Relaxed structures: I-42d ZnGeP2(100) on I4/mmm BaO2(001)

1 cell of ZnGeP2(100) on 4 of BaO2(001), with [010] along [110]; the film is strained by +0.4% and −1.3% in the plane and +0.5% along its normal. The learned potential PET-MAD placed the film on the substrate, for up to three pairs of terminations. DFT then relaxed up to 6 Å on each side of the interface, with the rest of the substrate held and the rest of the film rigid, and the same atoms of each slab alone.

The interface (24 Ba, 18 Ge, 48 O, 36 P and 18 Zn atoms), relaxed in r2SCAN+rVV10:
144
Lattice="3.7904 3.7904 0 -7.5807 7.5807 0 0 0 60.48" pbc="T T F"
O -0.004 3.781 7.646
O -3.794 7.572 7.646
O -0.004 7.572 7.646
O -3.794 11.362 7.646
Ba -1.901 5.672 8.405
Ba 1.89 5.672 8.405
Ba -5.691 9.462 8.405
Ba -1.901 9.462 8.405
O -0.006 3.783 9.14
O 3.784 3.783 9.14
O -3.797 7.573 9.14
O -0.006 7.573 9.14
O 1.892 1.896 11.043
O -1.898 5.687 11.043
O 1.892 5.687 11.043
O -1.898 9.477 11.043
Ba -0.003 3.784 11.785
Ba -3.794 7.574 11.785
Ba -0.003 7.574 11.785
Ba -3.794 11.365 11.785
O -1.895 1.895 12.522
O 1.895 1.895 12.522
O -5.685 5.686 12.522
O -1.895 5.686 12.522
O 0 0 14.439
O -3.79 3.79 14.439
O 0 3.79 14.439
O -3.79 7.581 14.439
Ba -1.895 1.895 15.184
Ba 1.895 1.895 15.184
Ba -5.685 5.686 15.184
Ba -1.895 5.686 15.184
O 0 0 15.929
O -3.79 3.79 15.929
O 0 3.79 15.929
O -3.79 7.581 15.929
O -1.895 1.895 17.845
O 1.895 1.895 17.845
O -5.686 5.686 17.845
O -1.895 5.686 17.845
Ba 0 0 18.59
Ba -3.79 3.79 18.59
Ba 0 3.79 18.59
Ba -3.79 7.581 18.59
O -1.895 1.895 19.335
O 1.895 1.895 19.335
O -5.685 5.686 19.335
O -1.895 5.686 19.335
O 0 0 21.252
O -3.79 3.79 21.252
O 0 3.79 21.252
O -3.79 7.581 21.252
Ba 1.899 1.901 21.98
Ba -5.681 5.688 21.981
Ba -1.882 5.689 22.073
Ba 1.891 5.673 22.062
O -3.804 3.829 22.718
O 0.006 3.757 22.717
O -7.538 7.555 22.731
O -3.801 7.599 22.731
O 1.858 5.634 24.674
O -5.637 9.471 24.748
O -5.681 5.707 24.757
O -1.862 5.718 24.826
Ba -3.716 3.75 25.211
Ba -0.04 3.796 25.233
Ba -3.731 7.554 25.34
Ba -0.053 0.095 25.361
O 1.911 1.98 26.23
O -5.597 5.633 26.239
O -1.225 2.062 27.434
O 0.007 5.741 27.779
P -1.703 5.771 28.084
P 1.505 5.714 28.481
Ge 1.606 3.57 29.561
Ge -1.986 4.049 29.676
Zn -1.98 7.378 29.724
Zn -5.954 8.643 29.813
P -3.952 7.935 30.849
P -0.286 0.32 30.88
P -3.922 4.2 30.928
P -0.145 4.053 31.048
Ge -3.883 9.836 32.249
Zn -0.163 6.031 32.28
Ge -3.981 6.061 32.289
Zn -0.185 2.163 32.369
P 1.794 2.22 33.641
P -5.843 6.021 33.647
P -2.078 6.024 33.645
P -2.081 2.221 33.701
Ge -2.06 4.123 35.024
Ge 1.731 4.12 35.023
Zn -5.848 7.906 35.025
Zn -2.061 7.911 35.024
P -0.178 0.316 36.389
P -3.941 4.131 36.391
P -0.163 4.118 36.366
P -3.955 7.911 36.415
Zn -0.165 2.225 37.755
Ge -3.955 6.015 37.753
Zn -0.163 6.011 37.755
Ge -3.955 9.809 37.755
P -2.06 2.226 39.146
P 1.745 2.236 39.121
P -5.849 6.013 39.096
P -2.073 6.002 39.12
Ge -2.06 4.123 40.486
Ge 1.731 4.12 40.484
Zn -5.848 7.906 40.486
Zn -2.061 7.911 40.486
P -0.163 4.118 41.827
P -0.178 0.316 41.85
P -3.941 4.131 41.852
P -3.955 7.911 41.876
Zn -0.165 2.225 43.217
Ge -3.955 6.015 43.215
Zn -0.163 6.011 43.217
Ge -3.955 9.809 43.216
P -2.06 2.226 44.607
P 1.745 2.236 44.583
P -5.849 6.013 44.558
P -2.073 6.002 44.581
Ge -2.06 4.123 45.947
Ge 1.731 4.12 45.945
Zn -5.848 7.906 45.947
Zn -2.061 7.911 45.947
P -0.153 0.241 47.318
P -3.976 4.145 47.313
P -0.152 4.155 47.267
P -3.966 7.895 47.344
Zn -0.079 2.235 48.548
Ge -4.009 6.023 48.7
Zn -0.211 6.034 48.7
Ge -3.984 9.727 48.747
P -1.957 2.273 49.835
P 1.709 2.361 50.086
P -2.168 5.924 50.071
P -5.881 5.993 50.161
Zn -6.732 8.035 51.088
Zn -1.485 7.749 51.274
Ge -1.863 4 51.383
Ge 2.12 4.342 51.351
P 0.136 4.797 52.716
P 0.132 7.049 52.805

The strained slab of I-42d ZnGeP2(100) alone (18 Ge, 36 P and 18 Zn atoms), relaxed in r2SCAN+rVV10:
72
Lattice="3.7904 3.7904 0 -7.5807 7.5807 0 0 0 38.4" pbc="T T F"
P -1.182 5.736 6.889
P 1.071 5.739 6.982
Ge 1.535 3.749 8.343
Ge -1.94 3.946 8.314
Zn -1.894 7.327 8.438
Zn -5.955 8.81 8.598
P -3.921 7.948 9.513
P -0.278 0.359 9.591
P -3.852 4.218 9.628
P -0.199 4.015 9.841
Ge -3.855 9.846 10.937
Zn -0.166 6.049 10.982
Ge -3.958 6.076 10.976
Zn -0.165 2.132 11.136
P -5.82 6.033 12.339
P -2.086 2.222 12.417
P 1.832 2.222 12.358
P -2.07 6.044 12.36
Ge -2.049 4.13 13.736
Ge 1.742 4.127 13.735
Zn -5.837 7.914 13.737
Zn -2.049 7.918 13.737
P -0.167 0.324 15.101
P -3.929 4.139 15.103
P -0.152 4.125 15.078
P -3.944 7.918 15.127
Zn -0.154 2.232 16.468
Ge -3.944 6.022 16.466
Zn -0.152 6.019 16.468
Ge -3.944 9.816 16.467
P 1.756 2.244 17.834
P -5.838 6.02 17.809
P -2.062 6.009 17.832
P -2.049 2.233 17.858
Ge -2.049 4.13 19.198
Ge 1.742 4.127 19.197
Zn -5.837 7.914 19.198
Zn -2.049 7.918 19.198
P -0.152 4.125 20.54
P -0.167 0.324 20.563
P -3.929 4.139 20.564
P -3.944 7.918 20.589
Zn -0.154 2.232 21.929
Ge -3.944 6.022 21.927
Zn -0.152 6.019 21.929
Ge -3.944 9.816 21.928
P -2.049 2.233 23.319
P 1.756 2.244 23.295
P -5.838 6.02 23.27
P -2.062 6.009 23.293
Ge -2.049 4.13 24.659
Ge 1.742 4.127 24.658
Zn -5.837 7.914 24.66
Zn -2.049 7.918 24.66
P -0.142 0.248 26.03
P -3.965 4.152 26.026
P -0.141 4.163 25.979
P -3.955 7.902 26.057
Zn -0.068 2.242 27.26
Ge -3.998 6.031 27.412
Zn -0.2 6.042 27.412
Ge -3.973 9.734 27.459
P -1.946 2.28 28.547
P 1.72 2.369 28.798
P -2.157 5.931 28.784
P -5.87 6 28.873
Zn -6.721 8.042 29.8
Zn -1.474 7.756 29.987
Ge -1.851 4.008 30.095
Ge 2.131 4.349 30.063
P 0.148 4.805 31.429
P 0.143 7.056 31.517

The interface (24 Ba, 18 Ge, 48 O, 36 P and 18 Zn atoms), relaxed in r2SCAN+rVV10:
144
Lattice="3.7904 3.7904 0 -7.5807 7.5807 0 0 0 60.48" pbc="T T F"
O -0.004 3.781 7.756
O -3.794 7.572 7.756
O -0.004 7.572 7.756
O -3.794 11.362 7.756
Ba -1.901 5.672 8.515
Ba 1.89 5.672 8.515
Ba -5.691 9.462 8.515
Ba -1.901 9.462 8.515
O -0.006 3.783 9.25
O 3.784 3.783 9.25
O -3.797 7.573 9.25
O -0.006 7.573 9.25
O 1.892 1.896 11.153
O -1.898 5.687 11.153
O 1.892 5.687 11.153
O -1.898 9.477 11.153
Ba -0.003 3.784 11.895
Ba -3.794 7.574 11.895
Ba -0.003 7.574 11.895
Ba -3.794 11.365 11.895
O -1.895 1.895 12.632
O 1.895 1.895 12.632
O -5.685 5.686 12.632
O -1.895 5.686 12.632
O 0 0 14.548
O -3.79 3.79 14.548
O 0 3.79 14.548
O -3.79 7.581 14.548
Ba -1.895 1.895 15.293
Ba 1.895 1.895 15.293
Ba -5.685 5.686 15.293
Ba -1.895 5.686 15.293
O 0 0 16.038
O -3.79 3.79 16.038
O 0 3.79 16.038
O -3.79 7.581 16.038
O -1.895 1.895 17.955
O 1.895 1.895 17.955
O -5.686 5.686 17.955
O -1.895 5.686 17.955
Ba 0 0 18.7
Ba -3.79 3.79 18.7
Ba 0 3.79 18.7
Ba -3.79 7.581 18.7
O -1.895 1.895 19.445
O 1.895 1.895 19.445
O -5.685 5.686 19.445
O -1.895 5.686 19.445
O 0 0 21.361
O -3.79 3.79 21.361
O 0 3.79 21.361
O -3.79 7.581 21.361
Ba -1.886 1.895 22.113
Ba -5.694 5.703 22.096
Ba -1.894 5.673 22.091
Ba -5.693 9.464 22.128
O -0.033 3.843 22.841
O 3.758 3.774 22.826
O -3.713 7.527 22.836
O -0.018 7.582 22.844
O -5.729 9.38 24.603
O -5.665 5.723 24.737
O -1.889 1.947 24.782
O -1.742 5.472 25.049
Ba 0.249 3.589 25.503
Ba 3.76 3.758 25.454
Ba -0.066 7.58 25.502
Ba -3.902 7.74 25.45
O -5.689 5.772 26.217
O -1.875 1.991 26.254
O -2.141 5.804 26.444
O 2.087 2.167 27.164
Zn -1.733 4.854 28.104
Ge -5.675 8.662 28.46
P -0.194 0.618 29.098
P -3.813 4.437 29.125
P 0.317 4.493 29.08
P -3.512 8.142 29.061
Zn 0.096 2.548 30.443
Ge -3.661 6.334 30.498
Ge 0.141 6.322 30.474
Zn -3.636 10.104 30.457
P 2.02 2.53 31.866
P -1.776 2.558 31.874
P -5.555 6.341 31.869
P -1.76 6.325 31.856
Zn -1.768 4.447 33.234
Ge 2.026 4.436 33.205
Ge -5.567 8.229 33.217
Zn -1.772 8.219 33.219
P 0.126 0.647 34.566
P -3.666 4.441 34.615
P 0.139 4.451 34.59
P -3.68 8.217 34.589
Zn 0.126 2.541 35.955
Ge -3.666 6.338 35.955
Ge 0.124 6.335 35.953
Zn -3.667 10.126 35.955
P -1.784 2.531 37.319
P 2.02 2.545 37.346
P -5.547 6.346 37.321
P -1.77 6.333 37.296
Zn -1.771 4.44 38.686
Ge 2.02 4.443 38.685
Ge -5.561 8.23 38.684
Zn -1.769 8.226 38.686
P 0.126 0.647 40.027
P -3.666 4.441 40.076
P 0.139 4.451 40.052
P -3.68 8.217 40.05
Zn 0.126 2.541 41.416
Ge -3.666 6.338 41.416
Ge 0.124 6.335 41.415
Zn -3.667 10.126 41.416
P -1.784 2.531 42.781
P 2.02 2.545 42.807
P -5.547 6.346 42.782
P -1.77 6.333 42.758
Zn -1.771 4.44 44.147
Ge 2.02 4.443 44.147
Ge -5.561 8.23 44.145
Zn -1.769 8.226 44.147
P 0.126 0.647 45.488
P -3.666 4.441 45.538
P 0.139 4.451 45.513
P -3.68 8.217 45.511
Zn -3.745 10.117 46.837
Zn 0.091 2.542 46.911
Ge -3.651 6.334 46.885
Ge 0.167 6.34 46.887
P -5.619 6.318 48.131
P -1.719 6.354 48.219
P 2.004 2.52 48.27
P -1.791 2.56 48.331
Ge -5.624 8.147 49.542
Zn -1.722 8.29 49.597
Ge 1.968 4.397 49.674
Zn -1.619 4.524 49.713
P -3.689 7.588 50.811
P -3.684 5.337 50.885
P 0.133 0.319 51.013
P 0.232 4.723 51.188
Zn 0.139 2.529 51.381
Ge -4.412 6.455 52.743

The strained slab of I-42d ZnGeP2(100) alone (18 Ge, 36 P and 18 Zn atoms), relaxed in r2SCAN+rVV10:
72
Lattice="3.7904 3.7904 0 -7.5807 7.5807 0 0 0 38.4" pbc="T T F"
Ge -5.476 7.384 6.543
Zn -1.786 4.445 7.836
P 0.409 4.537 8.062
P -3.994 4.428 8.245
P -6.548 8.211 8.38
P -4.331 8.2 8.456
Zn 0.176 2.711 9.563
Ge 0.062 6.266 9.581
Ge -3.753 6.251 9.707
Zn -3.619 10.167 9.678
P -1.78 2.513 10.923
P 2.022 2.588 11.027
P -1.809 6.296 10.984
P -5.579 6.261 11.112
Zn -1.785 4.391 12.352
Ge 2.01 4.471 12.371
Zn -1.789 8.13 12.419
Ge -5.577 8.229 12.368
P 0.111 0.637 13.715
P 0.124 4.441 13.74
P -3.694 8.207 13.738
P -3.68 4.43 13.764
Zn 0.112 2.53 15.104
Ge -3.68 6.328 15.104
Ge 0.11 6.325 15.103
Zn -3.681 10.115 15.104
P -1.784 6.322 16.446
P -1.799 2.521 16.469
P 2.005 2.535 16.495
P -5.561 6.336 16.471
Zn -1.786 4.43 17.835
Ge 2.005 4.433 17.835
Ge -5.576 8.22 17.833
Zn -1.783 8.216 17.835
P 0.111 0.637 19.176
P -3.68 4.43 19.226
P 0.124 4.441 19.201
P -3.694 8.207 19.2
Zn 0.112 2.53 20.566
Ge -3.68 6.328 20.566
Ge 0.11 6.325 20.564
Zn -3.681 10.115 20.566
P -1.799 2.521 21.93
P -5.561 6.336 21.932
P -1.784 6.322 21.907
P 2.005 2.535 21.956
Zn -1.786 4.43 23.297
Ge 2.005 4.433 23.296
Ge -5.576 8.22 23.295
Zn -1.783 8.216 23.297
P 0.111 0.637 24.638
P -3.68 4.43 24.687
P 0.124 4.441 24.663
P -3.694 8.207 24.661
Ge -3.666 6.324 26.034
Ge 0.153 6.33 26.036
Zn -3.759 10.106 25.987
Zn 0.076 2.532 26.061
P -5.633 6.308 27.28
P 1.989 2.509 27.419
P -1.733 6.344 27.368
P -1.805 2.55 27.48
Ge -5.639 8.136 28.691
Zn -1.736 8.279 28.747
Ge 1.954 4.387 28.823
Zn -1.633 4.513 28.863
P -3.698 5.326 30.035
P -3.704 7.578 29.961
P 0.118 0.309 30.162
P 0.218 4.713 30.337
Zn 0.125 2.519 30.53
Ge -4.427 6.444 31.893
